Relaxed structures: P63/mmc AuSn(10-10) on Im-3m Ta(110)

3 cells of AuSn(10-10) on 9 of Ta(110), with [0001] along [1-13]; the film is strained by −0.5% and −4.4% in the plane and +3.3% along its normal. The learned potential PET-MAD placed the film on the substrate, for up to three pairs of terminations. DFT then relaxed up to 6 Å on each side of the interface, with the rest of the substrate held and the rest of the film rigid, and the same atoms of each slab alone.

The interface (24 Au, 24 Sn and 45 Ta atoms), relaxed in r2SCAN+rVV10:
93
Lattice="0.9509 5.3791 0 -12.3617 2.6896 0 0 0 38.4" pbc="T T F"
Ta -9.508 2.687 6.65
Ta -6.656 2.687 6.65
Ta -3.803 2.687 6.65
Ta -0.95 2.687 6.65
Ta -10.459 5.377 6.65
Ta -7.607 5.377 6.65
Ta -4.754 5.377 6.65
Ta -1.901 5.376 6.65
Ta 0.952 5.377 6.65
Ta -4.754 1.344 8.855
Ta -1.902 1.344 8.855
Ta -11.411 4.034 8.855
Ta -8.558 4.034 8.855
Ta -5.705 4.034 8.855
Ta -2.852 4.034 8.855
Ta 0 4.033 8.855
Ta -9.509 6.723 8.855
Ta -6.656 6.723 8.855
Ta 0 0 11.219
Ta -9.509 2.69 11.219
Ta -6.656 2.69 11.219
Ta -3.804 2.69 11.219
Ta -0.951 2.69 11.219
Ta -10.46 5.379 11.219
Ta -7.607 5.379 11.219
Ta -4.755 5.379 11.219
Ta -1.902 5.379 11.219
Ta -4.738 1.349 13.53
Ta -1.893 1.362 13.534
Ta -11.432 4.014 13.53
Ta -8.561 4.037 13.52
Ta -5.7 4.02 13.514
Ta -2.843 4.038 13.519
Ta -9.517 6.72 13.518
Ta -6.656 6.711 13.539
Ta 0.004 4.038 13.552
Ta -9.491 2.672 15.761
Ta -6.651 2.675 15.827
Ta -3.763 2.728 15.841
Ta -10.472 5.341 15.752
Ta -7.606 5.337 15.841
Ta -4.755 5.362 15.762
Ta -1.903 5.404 15.777
Ta -0.032 0.007 15.881
Ta -0.927 2.715 15.872
Au -9.732 6.812 17.903
Au -4.743 1.247 18.055
Au -2.447 3.957 18.108
Au -6.731 6.766 18.1
Sn -5.604 3.953 18.186
Au -11.534 4.234 18.157
Sn -1.881 1.231 18.295
Sn -8.756 4.015 18.291
Sn -0.793 4.331 20.378
Au -7.351 5.189 20.416
Sn -4.379 5.267 20.496
Sn -10.095 6.498 20.518
Sn -3.562 2.359 21.163
Sn -7.841 2.556 21.212
Sn -11.897 4.051 21.156
Au -1.865 0.544 22.712
Au -5.739 4.101 22.722
Au -9.695 5.006 22.825
Au -5.824 1.388 22.884
Au -10.063 2.339 22.858
Au -1.424 3.204 22.892
Sn -3.218 4.996 24.163
Sn -7.338 5.892 24.163
Sn -11.459 6.789 24.163
Sn -1.633 1.858 25.326
Sn -5.753 2.755 25.326
Sn -9.874 3.651 25.326
Au -3.931 0.962 26.683
Au -8.051 1.859 26.683
Au -12.172 2.755 26.683
Au -3.455 3.652 26.682
Au -7.576 4.549 26.682
Au -11.697 5.445 26.682
Sn -1.157 4.547 27.973
Sn -5.277 5.444 27.973
Sn -9.398 6.34 27.973
Sn -3.674 2.302 29.229
Sn -7.795 3.198 29.229
Sn -11.915 4.095 29.229
Au -1.873 0.521 30.48
Au -5.993 1.418 30.48
Au -10.114 2.314 30.48
Au -1.355 3.186 30.47
Au -5.475 4.082 30.47
Au -9.596 4.979 30.47
Sn -3.199 4.983 31.75
Sn -7.319 5.879 31.75
Sn -11.44 6.776 31.75

The strained slab of P63/mmc AuSn(10-10) alone (24 Au and 24 Sn atoms), relaxed in r2SCAN+rVV10:
48
Lattice="0.9509 5.3791 0 -12.3617 2.6896 0 0 0 28" pbc="T T F"
Sn -1.587 1.837 7.039
Sn -5.709 2.728 7.039
Sn -9.829 3.621 7.04
Au -3.857 0.916 8.279
Au -7.978 1.814 8.28
Au -12.105 2.711 8.279
Au -3.439 3.643 8.277
Au -7.559 4.54 8.277
Au -11.674 5.435 8.277
Sn -1.114 4.515 9.542
Sn -5.233 5.416 9.541
Sn -9.354 6.315 9.542
Sn -3.647 2.277 10.756
Sn -7.767 3.178 10.757
Sn -11.888 4.072 10.756
Au -1.833 0.484 12.071
Au -5.956 1.382 12.072
Au -10.074 2.279 12.072
Au -1.339 3.178 12.071
Au -5.458 4.075 12.07
Au -9.58 4.973 12.07
Sn -3.171 4.97 13.413
Sn -7.292 5.867 13.413
Sn -11.413 6.763 13.413
Sn -1.587 1.832 14.577
Sn -5.707 2.729 14.577
Sn -9.828 3.625 14.577
Au -3.885 0.937 15.933
Au -8.005 1.833 15.933
Au -12.126 2.73 15.933
Au -3.409 3.627 15.933
Au -7.53 4.523 15.933
Au -11.65 5.42 15.933
Sn -1.11 4.522 17.224
Sn -5.231 5.418 17.224
Sn -9.351 6.315 17.224
Sn -3.628 2.276 18.48
Sn -7.749 3.172 18.48
Sn -11.869 4.069 18.48
Au -1.826 0.496 19.731
Au -5.947 1.392 19.731
Au -10.068 2.289 19.731
Au -1.308 3.16 19.72
Au -5.429 4.057 19.72
Au -9.55 4.953 19.72
Sn -3.152 4.957 21
Sn -7.273 5.854 21
Sn -11.394 6.75 21
